Relaxed structures: amorphous Al53La19Y18Hf10 oxide

A learned potential made each cell by melting and quenching, and DFT then relaxed it at 0 K.

A cell of the glass, with its volume free (Al21Hf4La8O62Y7), relaxed in r2SCAN+rVV10:
102
Lattice="10.9207 0 0 0 10.9207 0 0 0 10.9207" pbc="T T T"
Al 2.373 2.573 0.131
O 8.986 9.055 0.092
O 3.918 7.396 0.153
O 2.255 9.717 0.448
Al 4.974 4.126 0.597
O 9.442 6.343 0.68
O 3.251 3.928 0.931
La 9.826 3.864 0.949
La 10.798 0.089 0.986
Y 7.039 1.401 1.04
O 1.546 6.137 1.063
Y 4.113 10.749 1.069
O 2.329 1.415 1.426
Al 9.566 7.937 1.377
O 6.434 9.491 1.424
Hf 2.144 8.007 1.663
O 0.185 8.702 1.713
O 7.852 3.159 1.806
O 5.945 4.932 1.776
Al 2.364 4.959 2.086
La 5.502 7.197 2.097
O 3.835 8.958 2.478
O 8.438 0.181 2.641
O 5.363 0.958 2.555
O 10.527 1.869 2.616
O 1.278 3.782 2.763
O 8.492 8.191 2.771
Al 7.492 9.664 2.8
Al 7.289 4.403 2.962
O 3.489 5.951 3.002
Al 2.271 2.065 3.076
O 9.202 4.521 3.419
O 1.616 7.549 3.577
O 2.73 0.44 3.773
Al 9.525 0.86 3.879
Al 5.307 2.051 3.945
O 3.742 2.875 3.883
O 6.972 6.063 3.859
Al 10.845 3.234 3.981
O 6.439 3.402 4.187
O 6.652 9.029 4.23
O 10.854 10.64 4.318
Al 7.831 7.523 4.411
Y 4.379 10.016 4.422
Al 2.776 6.62 4.535
O 1.385 2.281 4.706
O 9.605 2.303 4.911
O 9.499 7.029 4.877
Al 9.431 5.293 4.98
Y 0.21 8.49 4.968
Al 1.498 0.335 5.073
O 5.591 0.963 5.304
O 0.122 4.655 5.253
O 4.133 7.494 5.254
Al 2.861 3.099 5.415
O 8.465 0.103 5.532
O 2.831 4.896 5.507
O 2.234 9.621 5.557
La 5.483 5.416 5.829
La 7.588 2.366 6.103
O 1.597 7.049 6.137
O 7.344 7.507 6.203
O 8.339 4.94 6.349
Al 1.297 5.324 6.376
Al 9.981 0.13 6.525
O 0.746 0.58 6.634
O 4.82 9.707 6.582
Y 7.003 9.59 6.668
O 10.038 9.29 6.831
O 2.98 2.2 6.871
Hf 3.215 8.505 6.95
O 5.569 3.534 6.979
Al 7.967 6.339 7.381
O 9.535 1.398 7.75
O 1.155 4.618 7.928
La 4.504 0.922 8.078
O 6.436 5.883 8.131
O 3.636 6.854 8.104
La 0.961 2.166 8.26
O 6.944 1.673 8.374
O 3.032 9.847 8.476
O 8.899 6.925 8.741
O 5.988 8.626 8.716
O 8.117 10.146 8.737
Y 10.056 8.819 8.921
Al 8.426 0.961 9.01
Y 6.401 3.768 9.03
Hf 5.13 6.936 9.441
O 1.137 7.965 9.392
O 0.385 10.622 9.617
O 2.965 1.702 9.674
La 2.041 5.8 9.693
Al 1.826 9.587 9.678
O 8.222 4.489 10.03
O 4.752 4.996 9.987
Al 8.292 6.207 10.275
Hf 6.985 9.328 10.303
O 5.69 10.882 10.392
O 0.846 3.263 10.549
O 8.88 1.253 10.678
O 6.835 7.178 10.761
O 5.653 2.686 10.858

A cell of the glass, with its volume free (Al20Hf4La7O59Y7), relaxed in r2SCAN+rVV10:
97
Lattice="10.7263 0 0 0 10.7263 0 0 0 10.7263" pbc="T T T"
O 4.17 1.532 0.029
Al 10.088 1.914 0.102
O 7.823 4.58 0.106
O 5.522 6.177 0.316
Al 7.174 2.888 0.516
O 7.164 9.493 0.547
Y 3.863 4.443 0.63
O 10.03 7.421 0.86
O 4.16 9.367 1.012
O 8.842 2.562 1.131
O 3.085 6.481 1.21
O 1.516 9.441 1.221
Al 10.685 10.228 1.244
Y 5.628 0.271 1.256
O 0.451 4.998 1.499
O 0.245 1.197 1.726
La 8.63 5.741 2.014
O 6.384 2.407 2.069
Y 1.221 7.23 2.051
Al 7.834 9.096 2.086
Al 2.998 9.808 2.337
O 9.512 9.636 2.431
La 5.022 7.161 2.577
O 7.378 7.502 2.576
O 2.44 3.378 2.67
O 4.867 4.693 2.756
Al 1.362 1.949 2.933
O 7.029 10.337 3.045
Al 0.672 4.536 3.205
O 3.06 8.285 3.226
O 2.111 0.407 3.293
La 8.815 1.772 3.285
Al 6.121 3.587 3.322
O 4.464 10.644 3.392
O 0.104 2.953 3.7
O 10.139 5.729 3.729
O 7.746 3.982 3.83
O 1.895 5.618 3.929
O 0.675 8.264 3.963
Al 9.996 9.276 4.133
Hf 3.444 4.314 4.329
Al 5.949 10.372 4.475
Al 3.185 0.474 4.754
O 5.246 3.161 4.774
O 4.081 6.315 4.808
O 9.804 0.118 4.859
Hf 2.432 7.663 5.064
O 9.083 8.11 5.056
O 7.128 1.027 5.223
O 2.656 2.206 5.223
Al 10.111 6.669 5.206
O 5.937 8.954 5.486
O 2.625 9.668 5.671
O 4.705 0.578 5.762
Al 5.746 1.942 5.932
O 6.469 5.865 5.989
Al 8.671 0.649 6.114
Y 7.842 4.247 6.217
O 0.781 7.125 6.204
O 3.219 4.495 6.45
O 9.183 2.295 6.487
O 9.352 5.714 6.474
Al 2.552 2.864 6.881
Hf 4.733 6.081 6.901
La 7.655 7.736 6.909
O 3.099 7.316 7.074
Y 4.468 9.527 7.182
O 8.656 10.179 7.328
O 6.25 2.751 7.364
O 0.974 3.507 7.405
La 0.6 9.314 7.593
Al 10.439 2.327 7.735
Y 1.425 5.674 7.788
O 0.63 0.86 7.974
O 5.515 7.73 7.998
O 3.483 2.014 8.109
O 7.523 5.14 8.431
O 5.791 0.003 8.513
O 4.687 5.323 8.721
O 2.784 9.628 8.717
O 9.064 8.164 8.925
Hf 5.346 1.896 9.017
O 1.035 7.52 9.144
O 9.411 2.769 9.174
Al 8.803 4.427 9.365
Y 7.942 10.244 9.418
O 10.275 5.377 9.593
Al 6.199 5.214 9.692
O 2.276 5.026 9.838
La 2.235 0.785 9.867
Al 10.178 7.233 9.864
La 3.626 7.61 9.9
O 6.985 1.388 10.313
O 5.707 3.567 10.294
O 9.983 0.124 10.441
O 0.879 2.76 10.501
Al 0.816 4.49 10.594

A cell of the glass, with its volume free (Al20Hf4La7O59Y7), relaxed in r2SCAN+rVV10:
97
Lattice="11.0091 0 0 0 11.0091 0 0 0 11.0091" pbc="T T T"
O 10.498 8.258 0.072
O 7.122 1.56 0.31
O 7.231 7.439 0.292
Y 2.863 2.991 0.353
Al 8.651 2.281 0.801
Y 7.281 9.715 0.842
Al 10.795 0.683 0.953
O 0.513 5.366 0.963
O 0.976 1.981 1.103
Hf 1.171 9.036 1.062
Y 5.269 6.536 1.155
La 9.314 6.724 1.176
O 8.705 3.912 1.439
O 4.385 2.127 1.607
O 3.123 9.723 1.579
Al 6.016 1.568 1.684
O 9.445 1.314 2.116
O 5.855 10.887 2.099
Al 1.809 5.845 2.203
O 0.114 10.371 2.183
O 2.32 4.092 2.251
O 3.487 6.395 2.354
O 0.773 7.553 2.387
O 6.305 5.28 2.615
O 8.443 8.757 2.56
La 0.033 3.396 2.695
Al 4.469 9.915 2.714
Al 7.65 4.141 2.884
O 5.538 8.322 2.923
O 6.754 2.567 2.976
La 4.473 3.739 3.275
Y 9.468 10.56 3.606
Al 7.14 8.485 3.775
O 8.973 4.851 3.863
O 1.135 5.74 3.923
Al 0.89 7.501 4.179
O 4.229 10.541 4.289
Y 4.23 7.062 4.508
O 2.437 8.171 4.537
O 1.142 3.207 4.735
O 7.426 10.001 4.651
O 7.683 7.233 4.868
Y 5.919 0.65 5.193
O 4.606 2.461 5.186
Al 1.715 4.765 5.234
Al 8.274 5.628 5.331
O 3.495 4.933 5.361
O 10.71 7.633 5.443
O 1.26 0.561 5.506
O 9.973 10.368 5.64
O 7 4.488 5.663
O 5.064 8.133 6.044
Al 1.238 2.173 6.12
La 2.821 9.945 6.149
Al 4.041 3.513 6.429
La 8.583 8.781 6.589
O 7.338 1.636 6.658
O 0.947 5.081 6.761
Al 10.999 0.117 6.874
Al 6.952 3.305 6.919
O 9.097 5.937 6.976
O 5.152 10.818 6.987
O 2.48 3.043 7.136
O 1.914 7.761 7.233
O 10.937 1.934 7.263
Hf 0.125 6.923 7.314
Al 5.382 9.158 7.397
O 5.302 3.583 7.636
O 1.427 10.737 7.946
Al 1.881 4.482 8.17
O 6.867 8.734 8.206
O 9.859 10.757 8.277
O 7.804 3.665 8.447
O 3.462 5.297 8.378
O 10.109 8.216 8.406
O 3.933 8.959 8.37
Al 8.481 5.287 8.568
La 8.101 1.056 8.885
Hf 2.921 7.316 8.921
O 6.981 6.143 8.968
O 1.134 6.107 9.077
Hf 5.322 4.96 9.18
Y 0.808 1.395 9.278
O 1.213 3.7 9.643
Al 6.433 7.82 9.685
Al 10.153 9.507 9.702
O 2.924 1.456 9.901
O 9.612 5.412 9.899
O 4.828 6.902 9.871
Al 0.269 5.104 10.247
La 3.664 10.382 10.231
O 8.658 10.183 10.387
O 2.284 8.3 10.495
O 5.71 9.346 10.488
O 9.811 1.757 10.585
O 0.465 10.578 10.656
O 4.789 4.47 10.981

A cell of the glass, with its volume free (Al21Hf4La8O62Y7), relaxed in r2SCAN+rVV10:
102
Lattice="10.9726 0 0 0 10.9726 0 0 0 10.9726" pbc="T T T"
Al 10.672 1.61 0.03
Y 9.949 4.679 0.207
Y 1.405 7.848 0.236
O 8.421 10.368 0.172
La 6.117 10.549 0.54
O 4.686 5.759 0.559
O 4.153 8.973 1.012
O 3.237 3.387 1.11
O 7.761 4.168 1.142
Al 3.028 10.304 1.16
O 4.018 0.734 1.263
Al 7.092 2.591 1.294
O 8.884 6.392 1.264
Hf 5.468 7.516 1.298
Y 9.013 8.515 1.269
Al 3.472 5.064 1.608
O 2.076 6.105 1.557
O 10.835 1.066 1.696
Al 4.136 2.225 2.136
O 6.888 8.823 2.054
O 7.919 1.45 2.335
O 5.762 2.728 2.444
Al 7.881 5.444 2.351
O 0.183 7.853 2.408
O 10.779 4.753 2.477
Al 9.452 0.787 2.741
Al 0.787 6.189 2.739
O 6.31 6.163 2.687
O 2.161 10.026 2.681
O 9.422 10.026 3.139
O 4.106 7.425 3.194
O 3.977 4.668 3.267
O 3.383 2.058 3.716
Al 10.378 8.663 3.831
Al 4.925 6.052 3.906
O 4.865 10.097 3.881
La 1.318 0.986 3.953
O 8.208 4.738 4
O 8.999 7.56 4.009
Hf 3.257 9.04 4.064
O 9.856 1.771 4.231
Y 7.155 2.613 4.238
O 1.187 6.06 4.447
La 7.009 9.314 4.386
Al 3.613 3.63 4.745
La 10.623 4.141 4.708
O 7.089 0.556 5.106
O 0.36 9.319 5.09
O 5.977 6.578 5.198
O 5.186 2.97 5.443
Hf 8.04 6.437 5.421
O 2.695 10.614 5.379
O 1.958 3.265 5.453
Y 4.797 0.547 5.637
O 3.812 5.431 5.586
Al 2.255 6.327 5.817
O 2.837 8.007 5.862
O 7.848 8.197 6.326
O 7.66 2.869 6.401
O 9.641 5.614 6.383
Al 1.279 10.071 6.396
O 0.541 0.716 6.45
La 9.148 0.868 6.561
Al 5.316 5.836 6.732
O 5.319 9.676 6.661
O 7.163 5.489 7.079
Al 5.936 3.033 7.245
O 10.28 3.035 7.258
O 1.473 5.977 7.346
O 5.046 1.55 7.659
La 1.568 2.603 7.657
Hf 8.695 4.245 7.667
O 5.005 4.437 7.785
Y 3.595 8.636 7.922
O 0.952 9.199 7.94
O 5.24 7.143 7.952
O 2.718 10.849 8.069
Y 6.711 8.91 8.175
La 10.259 7.346 8.282
O 8.89 9.149 8.428
O 8.292 0.6 8.719
O 7.149 3.287 8.753
Al 4.146 0.665 8.868
Al 1.96 5.856 9.041
Al 1.359 10.424 9.216
O 2.582 4.286 9.306
O 8.894 5.384 9.288
O 5.079 10.224 9.38
O 2.746 7.353 9.497
O 10.887 0.408 9.643
O 3.02 1.71 9.697
Al 7.789 1.944 9.69
La 6.142 5.463 9.655
Al 9.403 10.229 9.705
O 0.479 6.111 10.036
O 6.471 7.727 10.511
O 10.444 8.748 10.46
O 9.171 2.47 10.645
Al 2.454 3.089 10.556
O 0.722 2.991 10.729
O 6.482 1.807 10.842
O 2.017 9.978 10.754

A cell of the glass, with its volume free (Al22Hf4La7O62Y7), relaxed in r2SCAN+rVV10:
102
Lattice="10.8714 0 0 0 10.8714 0 0 0 10.8714" pbc="T T T"
O 3.945 0.5 0.08
O 9.873 5.405 0.121
O 10.004 0.957 0.536
Al 4.691 4.205 0.494
O 4.449 6.001 0.555
Y 8.116 2.389 0.836
O 5.732 2.84 0.85
O 1.269 10.51 1.237
O 8.246 7.256 1.307
O 0.056 7.832 1.387
La 9.334 9.609 1.425
O 1.87 2.257 1.472
Al 9.8 6.502 1.452
Hf 1.97 8.451 1.624
Al 0.404 1.363 1.766
Y 3.892 1.732 1.935
O 10.322 3.025 1.907
Y 1.369 4.37 1.901
O 6.871 9.463 1.853
O 3.755 4.074 1.998
O 3.857 9.141 2.121
O 2.371 6.567 2.326
O 7.791 3.971 2.382
Al 4.021 5.896 2.371
O 8.199 0.883 2.649
O 5.744 6.093 2.843
O 10.268 5.582 2.867
Al 9.4 4.033 3.002
Al 6.829 10.734 3.042
O 5.367 0.713 3.146
Y 7.087 7.729 3.246
O 10.86 0.701 3.359
O 9.362 8.642 3.623
Y 6.018 4.042 3.666
O 1.707 8.934 3.72
Al 3.457 9.444 3.823
Al 9.315 1.257 3.978
O 3.791 5.342 4.167
O 1.322 4.006 4.335
O 3.168 0.231 4.382
O 4.161 2.704 4.358
O 9.44 2.965 4.406
Y 0.21 7.288 4.44
O 7.093 9.858 4.537
O 4.423 8.293 4.725
Al 4.778 1.092 4.807
Al 3.005 3.908 4.882
O 6.634 1.87 5.174
Al 3.749 6.771 5.183
Y 1.019 10.778 5.249
O 7.252 4.554 5.332
O 7.84 7.482 5.35
Al 8.825 9.215 5.324
O 9.045 0.264 5.368
O 9.916 5.634 5.563
Hf 10.727 3.688 5.828
O 2.066 6.805 5.807
Al 7.156 0.264 6.001
Al 8.23 5.891 6.002
O 10.569 8.891 6.003
O 5.211 10.775 6.105
O 0.81 1.963 6.32
Al 7.259 3.024 6.435
O 4.829 6.28 6.434
O 3.071 4.158 6.615
O 7.874 9.636 6.934
O 2.308 9.97 6.91
O 8.954 3.34 7.029
Al 2.18 5.591 7.059
La 5.957 8.271 7.054
Al 3.89 10.618 7.347
O 5.979 3.614 7.499
O 0.723 4.679 7.458
O 7.211 1.16 7.601
Al 5.683 5.307 7.604
O 7.358 6.063 7.552
O 3.831 1.38 7.902
La 0.86 8.581 8.203
La 2.014 2.551 8.283
O 4.726 9.627 8.529
O 2.313 6.405 8.608
O 9.545 1.089 8.665
Al 9.201 2.811 8.691
O 10.203 6.875 8.782
Hf 8.09 10.44 8.819
O 5.151 6.213 9.017
La 5.635 2.03 9.238
O 1.392 0.404 9.427
O 10.738 3.328 9.4
O 7.197 8.621 9.407
Hf 0.353 5.298 9.491
O 9.882 9.683 9.685
O 7.905 3.318 9.755
O 3.967 3.924 9.784
Al 3.54 5.776 9.822
La 7.95 6.448 9.796
Al 10.593 0.433 9.861
O 7.115 0.393 10.376
O 2.567 8.844 10.542
Al 2.379 10.619 10.709
O 1.891 5.226 10.756
La 5.283 9.305 10.826

A cell of the glass, with its volume free (Al21Hf4La8O62Y7), relaxed in r2SCAN+rVV10:
102
Lattice="10.9165 0 0 0 10.9165 0 0 0 10.9165" pbc="T T T"
Y 5.115 1.821 0.149
Al 1.416 2.235 0.151
O 8.46 2.945 0.343
Al 1.281 5.544 0.393
Al 7.648 7.402 0.375
O 2.96 6.035 0.499
O 8.705 5.971 0.474
La 4.042 8.112 0.59
O 6.077 6.718 0.721
O 2.797 10.383 0.78
O 6.19 10.539 0.85
O 0.58 7.839 0.947
O 2.952 2.16 1.126
Y 7.059 4.563 1.079
O 0.191 1.828 1.37
Al 9.306 1.762 1.415
La 10.884 10.074 1.384
O 8.311 8.573 1.511
O 0.616 5.15 1.953
Al 7.434 10.057 2.011
Al 2.898 0.625 2.106
O 5.767 2.9 2.052
La 3.968 4.63 2.108
O 8.78 0.26 2.271
La 9.738 6.845 2.555
O 3.656 8.798 2.833
O 1.435 0.462 3.027
O 9.574 2.652 2.993
O 4.42 0.685 3.154
O 7.994 4.858 3.169
Al 0.31 1.865 3.355
O 10.702 8.843 3.415
O 6.447 9.564 3.414
O 5.396 5.764 3.517
Al 5.444 2.201 3.629
Al 1.155 4.908 3.604
Al 4.731 9.903 3.639
O 2.73 5.65 3.799
O 1.379 3.193 3.977
Al 8.388 3.331 4.04
O 4.152 3.196 4.271
Al 6.948 5.761 4.278
La 1.947 7.96 4.256
O 0.144 6.065 4.409
O 6.909 2.504 4.536
O 7.913 7.218 4.588
O 10.71 1.277 4.959
Al 2.704 2.872 5.179
Y 10.263 10.059 5.155
Hf 6.776 8.743 5.344
O 4.688 9.545 5.362
O 1.578 9.743 5.535
O 8.075 10.328 5.494
O 8.984 3.973 5.573
Y 4.321 5.432 5.614
O 6.616 5.035 5.853
O 2.812 1.465 6.239
Y 9.855 5.967 6.203
O 5.448 7.352 6.211
O 2.609 4.178 6.296
O 2.809 7.12 6.526
O 10.202 8.225 6.516
Al 7.144 3.44 6.564
Al 1.778 0.08 6.676
Y 10.274 2.49 6.74
Al 7.665 0.346 6.922
O 8.143 1.986 6.884
O 5.514 2.827 7.099
Hf 3.965 8.583 7.106
O 5.951 0.072 7.305
O 7.398 8.562 7.259
O 0.246 0.415 7.446
O 0.024 4.525 7.492
Hf 4.365 1.277 7.74
O 2.975 10.386 7.819
O 4.691 5.298 8.066
O 8.926 6.459 8.117
Y 6.542 6.578 8.055
Hf 9.193 8.508 8.192
O 8.716 10.615 8.275
O 7.261 4.268 8.35
La 2.387 4.882 8.408
Al 5.479 3.81 8.743
O 4.967 8.225 8.793
O 9.847 2.237 8.939
O 3.886 2.781 9.021
Al 10.451 0.345 9.129
La 9.658 4.677 9.479
O 10.64 9.28 9.529
La 6.468 10.024 9.482
O 4.303 0.278 9.642
O 6.711 1.543 9.556
O 7.755 8.065 9.721
Al 8.383 1.806 9.846
O 0.671 6.311 9.765
O 2.403 8.716 9.772
Al 2.662 10.503 9.845
O 1.245 0.777 9.951
Al 0.849 8.028 10.125
O 1.205 3.892 10.475
O 5.563 3.96 10.561
O 9.364 0.543 10.701
